Relaxed structures from a DFT study of Pd on Si's site in SiO2 (P3221)

They can include metastable forms and reference structures, such as a clean host or a free molecule. Learned potentials proposed many of the starting structures, and made any amorphous part.

A periodic cell (O96PdSi47, charge -1, net moment 1 μB), relaxed in HSE06:
144
Lattice="-12.2981 4.2602 0 -2.4596 -12.7805 0 7.3788 4.2602 10.8321" pbc="T T T"
Si -5.976 -10.536 0.031
Si -8.552 -6.256 0.014
Pd -13.629 -6.141 0
Si -6.072 -2.01 0.01
Si -8.574 2.321 0.02
O -12.007 2.411 0.617
O -7.101 2.564 0.639
O -4.513 -10.43 0.698
O -7.128 -6.002 0.724
O -2.168 -5.935 0.706
O -4.637 -1.762 0.694
O -9.56 -1.731 0.659
O -12.06 -5.5 0.937
O -4.635 -6.775 1.09
O -9.664 -6.709 1.081
O -7.1 -2.508 1.145
O -4.611 1.824 1.146
O -12.007 -2.489 1.154
O -2.177 -2.49 1.181
O -9.538 1.77 1.195
O -2.087 -11.431 1.48
Si -6.059 -6.538 1.796
Si -1.154 -6.52 1.812
Si -11.067 -6.373 1.835
Si -3.631 -2.29 1.84
Si -8.542 -2.231 1.803
Si -11.013 1.991 1.807
Si -6.074 2.052 1.775
Si -3.543 -10.957 1.914
O -11.646 -7.793 2.344
O -6.565 -7.929 2.425
O -1.731 -7.909 2.384
O -4.113 -3.704 2.444
O -6.579 0.661 2.413
O 0.791 -3.651 2.479
O -9.048 -3.608 2.462
O -1.8 0.546 2.583
O -8.444 -1.097 2.946
O 1.306 -1.13 2.941
O -6.016 3.157 2.949
O -3.524 -9.731 2.997
O -5.952 -5.459 2.99
O -1.041 -5.459 3.022
O -3.625 -1.225 3.05
O -10.761 -5.48 3.154
Si -10.077 4.327 3.506
Si -2.6 -8.556 3.579
Si -7.518 -8.503 3.592
Si -5.031 -4.308 3.628
Si -0.136 -4.281 3.636
Si -7.484 0.027 3.589
Si -9.899 -4.241 3.676
Si -2.721 -0.075 3.724
O -3.511 -7.406 4.249
O -8.419 -7.33 4.225
O -5.958 -3.155 4.253
O -1.11 -3.157 4.253
O -10.855 -3.105 4.298
O 1.31 1.134 4.293
O -8.384 1.169 4.274
O -3.654 1.075 4.353
O -9.071 3.697 4.601
O -1.61 -9.108 4.729
O -6.534 -0.646 4.701
O -4.124 3.638 4.738
O -4.116 -4.927 4.804
O 0.799 -4.87 4.811
O -8.903 -4.796 4.82
O -1.812 -0.707 4.895
Si -8.528 2.382 5.328
Si -3.593 -6.315 5.433
Si -8.478 -6.233 5.409
Si -6.056 -2.017 5.395
Si -3.658 2.267 5.436
Si 1.311 2.289 5.408
Si 1.332 -6.248 5.453
Si -1.236 -2.097 5.463
O -7.087 2.797 5.938
O 2.771 2.505 6.044
O -7.018 -6.072 6.055
O -2.16 -6.036 6.113
O -4.624 -1.773 6.084
O 0.216 -1.819 6.09
O -9.536 -1.719 6.125
O -2.197 2.496 6.067
O -7.094 -2.509 6.517
O 2.751 -2.353 6.489
O -7.058 6.066 6.546
O -4.598 -6.875 6.566
O 0.308 -6.778 6.579
O -2.227 -2.686 6.589
O -4.695 1.863 6.596
O 0.297 1.869 6.587
Si -6.191 2.144 7.112
Si -6.05 -6.624 7.217
Si -8.505 -2.263 7.247
Si 1.312 -2.224 7.193
Si 3.785 2.023 7.198
Si -1.164 2.058 7.227
Si -1.123 -6.504 7.257
Si -3.652 -2.308 7.261
O -6.946 0.789 7.487
O 3.277 0.638 7.842
O -4.187 4.787 7.824
O -1.646 -7.867 7.928
O -9.053 -3.65 7.855
O 0.9 -3.61 7.904
O -1.623 0.668 7.877
O -4.265 -3.612 7.957
O -3.424 -1.151 8.345
O 1.357 -1.078 8.326
O -5.966 -5.561 8.402
O -0.978 -5.374 8.396
O 3.904 -5.431 8.42
O -6.104 3.109 8.402
O 3.837 3.133 8.366
O -1.115 3.196 8.372
Si -7.354 0.005 8.841
Si 2.327 -8.524 9.025
Si -2.556 0.009 9.017
Si 2.35 -0.006 8.993
Si -5.119 4.226 9.019
Si -5.245 -4.28 9.069
Si -0.029 -4.252 9.06
Si -0.158 4.296 9.055
O -5.989 -0.527 9.457
O -6.43 -3.327 9.553
O 1.402 -7.388 9.691
O -0.989 -3.143 9.724
O 1.449 1.126 9.698
O -3.481 1.15 9.663
O -6.042 5.375 9.664
O -1.077 5.447 9.702
O 4.06 -3.264 9.782
O 3.292 -0.728 10.076
O 0.937 -4.88 10.193
O -4.254 -4.84 10.238
O -1.599 -0.61 10.154
O -4.172 3.613 10.169
O 0.765 3.618 10.192
O 5.687 3.603 10.186
Si 3.826 -2.059 10.811
Si -3.622 2.248 10.824
Si 6.203 2.23 10.831

A periodic cell (O96PdSi47, charge -1, net moment 1 μB), relaxed in HSE06:
144
Lattice="-12.2981 4.2602 0 -2.4596 -12.7805 0 7.3788 4.2602 10.8321" pbc="T T T"
Si -5.974 -10.534 0.032
Si -8.55 -6.254 0.015
Pd -13.627 -6.139 0.001
Si -6.07 -2.008 0.011
Si -1.173 -2.029 0
Si -8.572 2.323 0.02
O -12.005 2.413 0.618
O -7.099 2.566 0.64
O -4.511 -10.429 0.699
O -7.126 -6 0.724
O -2.166 -5.934 0.707
O -4.635 -1.76 0.695
O -9.558 -1.729 0.66
O -12.059 -5.498 0.939
O -4.633 -6.773 1.091
O -9.662 -6.707 1.082
O -7.098 -2.507 1.146
O -4.609 1.826 1.147
O -12.005 -2.488 1.155
O -2.175 -2.488 1.182
O -9.536 1.772 1.196
O -2.085 -11.43 1.481
Si -6.057 -6.536 1.797
Si -1.152 -6.519 1.813
Si -11.065 -6.372 1.836
Si -3.629 -2.288 1.841
Si -8.54 -2.23 1.804
Si -11.011 1.992 1.808
Si -6.073 2.054 1.776
Si -3.542 -10.956 1.915
O -11.643 -7.792 2.345
O -6.563 -7.928 2.426
O -1.728 -7.907 2.385
O -4.111 -3.702 2.445
O -6.577 0.663 2.414
O -9.046 -3.606 2.463
O 0.793 -3.649 2.479
O -1.798 0.547 2.584
O -8.442 -1.096 2.947
O 1.308 -1.129 2.942
O -3.522 -9.729 2.998
O -5.95 -5.457 2.991
O -1.04 -5.457 3.022
O -6.015 3.159 2.95
O -3.624 -1.223 3.051
O -10.759 -5.478 3.155
Si -10.075 4.329 3.507
Si -2.598 -8.554 3.58
Si -7.516 -8.502 3.593
Si -5.029 -4.307 3.629
Si -0.134 -4.279 3.637
Si -7.482 0.028 3.59
Si -9.897 -4.24 3.677
Si -2.72 -0.073 3.725
O -8.417 -7.328 4.226
O -3.509 -7.404 4.25
O -5.955 -3.153 4.254
O -1.107 -3.156 4.255
O -10.853 -3.104 4.3
O 1.312 1.136 4.293
O -8.382 1.17 4.275
O -3.652 1.077 4.354
O -9.07 3.699 4.603
O -1.608 -9.106 4.731
O -6.531 -0.644 4.702
O -4.122 3.64 4.738
O -4.114 -4.925 4.805
O 0.801 -4.869 4.811
O -8.901 -4.794 4.821
O -1.81 -0.705 4.896
Si -8.526 2.384 5.329
Si -3.592 -6.314 5.434
Si -8.476 -6.232 5.41
Si -6.054 -2.015 5.396
Si -3.656 2.269 5.437
Si 1.313 2.291 5.408
Si 1.334 -6.247 5.454
Si -1.234 -2.095 5.464
O -7.085 2.799 5.939
O 2.773 2.506 6.046
O -7.016 -6.07 6.056
O -2.158 -6.034 6.114
O -4.622 -1.771 6.085
O 0.218 -1.817 6.091
O -9.534 -1.717 6.126
O -2.195 2.498 6.068
O -7.092 -2.508 6.518
O 2.753 -2.352 6.49
O -7.056 6.068 6.547
O -4.596 -6.873 6.568
O 0.31 -6.776 6.58
O -2.225 -2.685 6.59
O -4.693 1.865 6.597
O 0.299 1.87 6.588
Si -6.189 2.146 7.113
Si -6.048 -6.622 7.218
Si -8.502 -2.261 7.248
Si 1.314 -2.222 7.194
Si 3.787 2.025 7.199
Si -1.162 2.06 7.227
Si -1.121 -6.503 7.258
Si -3.649 -2.306 7.261
O -6.944 0.791 7.488
O 3.279 0.64 7.843
O -4.185 4.789 7.826
O -1.644 -7.865 7.929
O -9.051 -3.648 7.856
O 0.902 -3.608 7.905
O -1.622 0.67 7.877
O -4.263 -3.611 7.958
O -3.422 -1.15 8.346
O 1.359 -1.077 8.327
O -5.964 -5.559 8.403
O -0.976 -5.372 8.397
O 3.906 -5.43 8.421
O -6.103 3.111 8.403
O 3.839 3.134 8.366
O -1.113 3.197 8.373
Si -7.353 0.007 8.841
Si 2.329 -8.522 9.026
Si -2.555 0.01 9.018
Si 2.352 -0.004 8.994
Si -5.117 4.228 9.021
Si -5.243 -4.278 9.07
Si -0.027 -4.25 9.061
Si -0.156 4.298 9.056
O -5.988 -0.524 9.459
O -6.428 -3.324 9.553
O 1.404 -7.386 9.691
O -0.987 -3.142 9.725
O 1.451 1.128 9.699
O -3.48 1.151 9.665
O -6.041 5.377 9.665
O -1.075 5.449 9.702
O 4.061 -3.261 9.782
O 3.294 -0.725 10.078
O 0.939 -4.878 10.194
O -4.252 -4.838 10.239
O -1.597 -0.608 10.155
O -4.171 3.614 10.17
O 0.767 3.62 10.194
O 5.689 3.605 10.187
Si 3.827 -2.057 10.811
Si -3.62 2.25 10.825

A periodic cell (O96PdSi47, charge -2), relaxed in HSE06:
144
Lattice="-12.2981 4.2602 0 -2.4596 -12.7805 0 7.3788 4.2602 10.8321" pbc="T T T"
Si -3.597 -6.331 0.018
Si -11.037 -2.052 0.018
Si -6.053 -2.016 0.005
O -4.501 -10.791 0.112
Si -1.242 -1.905 0.12
O -11.731 -5.962 0.357
O -6.991 -6.067 0.626
O -2.141 -6.068 0.642
O -4.642 -1.797 0.733
O -9.606 -1.744 0.691
O -7.16 2.508 0.677
O -12.058 2.631 0.683
O -4.69 1.808 0.895
O -7.126 -2.518 1.098
O -9.621 1.777 1.11
O -1.832 -10.48 1.245
O -9.425 -6.793 1.164
O -4.561 -6.797 1.217
O -12.028 -2.594 1.171
O -2.181 -2.313 1.368
Si -10.941 -6.487 1.651
Si -6.036 1.981 1.707
Si -6.028 -6.575 1.817
Si -1.181 -6.58 1.838
Si -8.547 -2.242 1.798
Si -11.038 2.083 1.799
Pd -3.667 -10.731 1.914
Si -3.677 -2.223 1.957
O -11.544 -7.845 2.274
O 0.749 -3.569 2.422
O -6.514 0.593 2.399
O -6.527 -7.958 2.451
O -1.75 -7.885 2.547
O -4.108 -3.687 2.502
O -9.006 -3.622 2.48
O -2.792 1.243 2.748
O -10.906 -5.381 2.833
O -1.065 -5.391 2.927
O -8.441 -1.091 2.92
O -5.946 3.064 2.897
O -6.009 -5.441 2.963
O 1.39 -1.075 2.961
O -3.781 -1.189 3.177
Si -9.954 4.366 3.507
Si -7.445 -8.637 3.585
Si -9.977 -4.305 3.573
Si -5.071 -4.32 3.632
Si -0.143 -4.251 3.576
Si -7.468 0.019 3.566
O -3.103 -10.046 3.677
Si -2.477 -8.616 3.813
Si -2.953 0.096 3.785
O -10.891 -3.168 4.246
O -6.015 -3.168 4.24
O -8.36 1.191 4.215
O 1.5 1.24 4.229
O -8.365 -7.493 4.256
O -1.07 -3.143 4.267
O -3.521 -7.488 4.384
O -1.652 -0.591 4.53
O -8.953 3.717 4.598
O -9.08 -5.012 4.712
O 0.837 -4.904 4.68
O -6.61 -0.666 4.741
O -4.084 3.449 4.711
O -4.201 -4.975 4.815
O -1.321 -8.886 4.955
O -3.839 0.734 5.002
Si -1.177 -1.91 5.303
Si -8.498 2.362 5.317
Si -8.509 -6.36 5.384
Si 1.303 -6.281 5.371
Si -6.107 -2.045 5.393
Si 1.373 2.352 5.386
Si -3.661 -6.341 5.486
Si -3.677 2.198 5.638
O 0.26 -1.645 5.996
O -7.077 2.679 6.009
O -7.079 -6.04 6.051
O -2.228 -6.005 6.132
O -9.56 -1.78 6.051
O -4.691 -1.804 6.095
O 2.84 2.396 6.069
O -2.2 2.495 6.185
O 2.732 -2.365 6.437
O 0.265 -6.736 6.506
O -7.13 -2.574 6.517
O -2.188 -2.397 6.467
O 0.331 1.837 6.52
O -7.021 5.892 6.553
O -4.675 -6.819 6.659
O -4.658 2.154 6.916
Si 1.282 -2.184 7.118
Si -1.155 -6.513 7.218
Si -8.553 -2.289 7.207
Si -3.607 -2.227 7.197
Si 3.826 1.886 7.207
Si -1.096 2.006 7.232
Si -6.128 -6.493 7.274
Si -6.207 2.217 7.285
O 0.783 -3.591 7.721
O -6.774 0.791 7.732
O -1.653 -7.881 7.896
O 3.216 -7.916 7.862
O -4.07 -3.601 7.895
O 3.306 0.511 7.869
O -1.549 0.609 7.902
O -4.284 4.991 8.008
O -1.043 -5.372 8.345
O 3.88 -5.392 8.306
O -6.027 -5.299 8.344
O -3.485 -1.09 8.328
O 1.364 -1.134 8.346
O 3.908 2.987 8.36
O -1.014 3.096 8.421
O -6.282 3.281 8.497
Si -0.046 -4.261 8.944
Si -7.502 0.018 8.948
Si 2.238 -8.54 8.992
Si -5.07 -4.192 9.024
Si -2.526 -0.012 9.028
Si 2.338 -0.046 9.027
Si -5.208 4.302 9.142
Si -0.107 4.259 9.05
O 1.098 -7.489 9.413
O -0.974 -3.143 9.646
O 3.829 -3.206 9.715
O -5.987 -3.066 9.683
O -3.461 1.113 9.692
O 1.452 1.137 9.668
O -1.08 5.368 9.693
O -6.333 -0.515 9.893
O 6.204 1.13 9.91
O 0.955 -4.913 10.004
O -4.148 -4.895 10.143
O -1.597 -0.665 10.174
O 3.22 -0.708 10.199
O -4.235 3.556 10.189
O 0.835 3.637 10.202
O 5.585 3.637 10.192
Si 1.36 -6.387 10.608
Si -1.067 -2.043 10.814
Si -5.94 -1.831 10.767
Si -1.197 6.52 10.817

A periodic cell (O96PdSi47, charge -2), relaxed in HSE06:
144
Lattice="-12.2981 4.2602 0 -2.4596 -12.7805 0 7.3788 4.2602 10.8321" pbc="T T T"
Si -5.978 -10.55 0.029
Si -8.605 -6.251 0.019
Si -6.061 -2.015 0.003
O -9.546 -1.741 0.636
O -12.013 2.392 0.617
O -7.122 2.607 0.62
O -4.524 -10.464 0.69
O -7.181 -6.035 0.749
O -2.18 -5.873 0.722
O -4.637 -1.748 0.7
O -9.778 -6.621 1.034
O -4.655 -6.765 1.057
O -7.092 -2.515 1.135
O -12.007 -2.43 1.141
O -4.639 1.828 1.131
O -12.215 -5.344 1.22
O -2.181 -2.507 1.159
O -9.536 1.775 1.177
O -2.064 -11.554 1.434
Si -3.479 -11.006 1.848
Si -6.068 -6.545 1.786
Si -1.154 -6.485 1.804
Si -3.624 -2.291 1.834
Si -8.538 -2.235 1.788
Si -11.005 1.997 1.801
Si -6.1 2.082 1.753
Si -11.146 -6.28 1.884
O -6.539 -7.938 2.44
O -11.632 -7.759 2.379
O -1.754 -7.846 2.376
O -4.109 -3.706 2.435
O -6.611 0.694 2.397
O -9.04 -3.605 2.459
O -11.48 0.61 2.482
O -1.799 0.544 2.571
O -3.462 -9.768 2.935
O -8.446 -1.093 2.924
O 1.322 -1.138 2.943
O -6.033 3.185 2.929
O -5.958 -5.451 2.966
O -1.028 -5.438 3.027
O -3.615 -1.231 3.046
O -10.665 -5.521 3.253
Si -2.584 -8.576 3.534
Si -10.077 4.337 3.501
Si -7.525 -8.494 3.589
Si -5.025 -4.318 3.617
Si -0.119 -4.267 3.636
Si -7.495 0.034 3.575
Si -9.856 -4.232 3.704
Si -2.716 -0.065 3.708
O -3.527 -7.462 4.236
O -8.408 -7.303 4.213
O -1.1 -3.138 4.231
O -5.933 -3.159 4.253
O -10.809 -3.084 4.315
O -3.664 1.075 4.339
O 1.292 1.108 4.319
O -8.402 1.156 4.279
O -9.076 3.69 4.604
O -1.581 -9.107 4.689
O -6.531 -0.649 4.667
O -4.164 3.626 4.746
O -4.114 -4.97 4.777
O 0.804 -4.855 4.823
O -8.827 -4.744 4.842
O -1.832 -0.702 4.9
Si -8.548 2.372 5.332
Si -3.594 -6.362 5.406
Si -8.455 -6.209 5.401
Si -6.063 -2.013 5.387
Si -3.687 2.255 5.434
Si 1.309 2.297 5.393
Si 1.35 -6.23 5.469
Si -1.269 -2.101 5.455
O -6.991 -6.086 6.042
O 2.765 2.506 6.042
O -7.109 2.766 5.957
O -2.162 -6.066 6.088
O 0.173 -1.824 6.105
O -4.645 -1.746 6.094
O -2.225 2.505 6.06
O -9.538 -1.68 6.164
O -4.588 -6.93 6.54
O -2.275 -2.728 6.545
O -7.119 -2.515 6.482
O 2.714 -2.363 6.48
O -7.053 6.093 6.526
O 0.308 -6.772 6.574
O -4.718 1.832 6.591
O 0.282 1.918 6.578
Si -6.212 2.102 7.13
Si -6.035 -6.667 7.199
Si -1.127 -6.507 7.244
Si 1.283 -2.221 7.193
Si 3.789 2.026 7.183
Si -1.181 2.086 7.213
Si -8.497 -2.264 7.272
Si -3.681 -2.327 7.259
O -6.968 0.762 7.522
O 3.201 -7.916 7.824
O 3.293 0.631 7.819
O -4.205 4.741 7.77
O -1.639 -7.869 7.925
O -4.32 -3.62 7.941
O 0.873 -3.592 7.929
O -1.624 0.692 7.861
O -3.365 -1.177 8.326
O 1.337 -1.052 8.3
O -5.928 -5.646 8.401
O 3.926 -5.451 8.448
O -0.996 -5.368 8.378
O -6.108 3.085 8.409
O 3.825 3.12 8.364
O -1.136 3.222 8.362
Si -7.264 -0.079 8.894
Si 2.316 -8.529 9.017
Si -5.345 -4.272 9.049
Si -2.541 0.006 9
Si 2.37 -0.021 8.97
Si -5.114 4.209 8.995
Si -0.162 4.306 9.049
Si -0.057 -4.254 9.074
O -6.593 -3.388 9.422
O -5.87 -0.604 9.395
O -6.025 5.367 9.644
O 1.379 -7.405 9.687
O -3.474 1.134 9.66
O 1.495 1.111 9.707
O -1.062 5.467 9.695
O -1.028 -3.166 9.752
O 4.167 -3.338 9.862
O 3.314 -0.796 10.006
O -1.551 -0.595 10.117
O -4.138 3.613 10.127
O 0.921 -4.895 10.188
O -4.316 -4.823 10.219
O 0.758 3.6 10.174
O 5.666 3.583 10.174
Si 3.853 -2.092 10.804
Pd -6.079 -2.016 10.791
Si -3.614 2.248 10.805
Si 6.206 2.221 10.814
Si -1.219 6.621 10.826
